Relaxed structures from a DFT study of the reaction O2* → 2 O* on Si-terminated tetragonal MoSi2(112) precovered with 7.3 O per nm²

They can include metastable forms and reference structures, such as a clean host or a free molecule. Learned potentials proposed many of the starting structures, and made any amorphous part.

A slab (Mo24O9Si60), relaxed in rev-vdW-DF2 with the first 48 atoms held:
93
Lattice="12.8556 0 0 -3.222 9.6417 0 0 0 25" pbc="T T F"
Si 3.178 3.18 6
Si 9.606 3.18 6
Si -0.039 6.394 6
Si 6.389 6.394 6
Si 3.172 9.608 6
Si 9.6 9.608 6
Si 5.609 2.397 6.673
Si 12.036 2.397 6.673
Si 2.392 5.611 6.673
Si 8.82 5.611 6.673
Si -0.825 8.825 6.673
Si 5.603 8.825 6.673
Mo 1.581 1.583 7.321
Mo 8.009 1.583 7.321
Mo 4.793 4.797 7.321
Mo 11.22 4.797 7.321
Mo 1.576 8.011 7.321
Mo 8.004 8.011 7.321
Si 3.982 0.769 7.968
Si 10.41 0.769 7.968
Si 0.765 3.983 7.968
Si 7.193 3.983 7.968
Si 3.977 7.197 7.968
Si 10.404 7.197 7.968
Si 3.196 3.199 8.641
Si 9.624 3.199 8.641
Si -0.02 6.413 8.641
Si 6.407 6.413 8.641
Si 3.191 9.627 8.641
Si 9.619 9.627 8.641
Mo 5.597 2.385 9.289
Mo 12.024 2.385 9.289
Mo 2.38 5.599 9.289
Mo 8.808 5.599 9.289
Mo -0.836 8.813 9.289
Mo 5.591 8.813 9.289
Si 1.57 1.571 9.937
Si 7.997 1.571 9.937
Si 4.781 4.785 9.937
Si 11.209 4.785 9.937
Si 1.564 7.999 9.937
Si 7.992 7.999 9.937
Si 4 0.787 10.609
Si 10.428 0.787 10.609
Si 0.784 4.001 10.609
Si 7.212 4.001 10.609
Si 3.995 7.215 10.609
Si 10.423 7.215 10.609
Mo 6.386 6.425 11.213
Mo 3.179 9.632 11.242
Mo 9.604 9.626 11.231
Mo 3.207 3.185 11.265
Mo 9.618 3.191 11.303
Mo -0.01 6.382 11.311
Si 12.043 2.341 11.9
Si 2.468 5.52 11.905
Si 5.543 8.794 11.918
Si 5.593 2.406 12.006
Si 8.752 5.656 11.976
Si -0.838 8.786 12.015
Si 1.636 1.553 12.481
Si 4.845 4.911 12.519
Si 8.025 8.071 12.495
Si 8.011 1.642 12.604
Si -1.582 4.882 12.62
Si 1.618 8.066 12.564
Mo 4.017 0.774 13.148
Mo 10.364 7.245 13.107
Mo 10.366 0.771 13.19
Mo 0.837 3.862 13.178
Mo 7.189 4.063 13.191
Mo 3.96 7.242 13.171
Si 9.841 3.109 13.815
Si 1.414 6.141 14.046
Si 2.98 2.875 14.128
Si -0.734 2.459 14.403
Si 5.608 8.865 14.424
Si -3.001 9.166 14.481
Si 5.911 0.388 14.556
Si 6.829 6.015 14.585
Si 5.588 2.884 14.652
O 11.939 0.75 14.758
O 9.033 4.181 14.819
O 5.644 7.171 14.843
O 3.895 8.88 14.782
Si -0.418 9.023 14.816
Si -0.853 6.663 14.895
Si 9.56 5.853 15.005
O 4.142 3.558 15.188
O 1.401 0.06 15.515
O 6.205 1.621 15.629
O 8.068 6.378 15.631
O -1.926 5.893 16.01
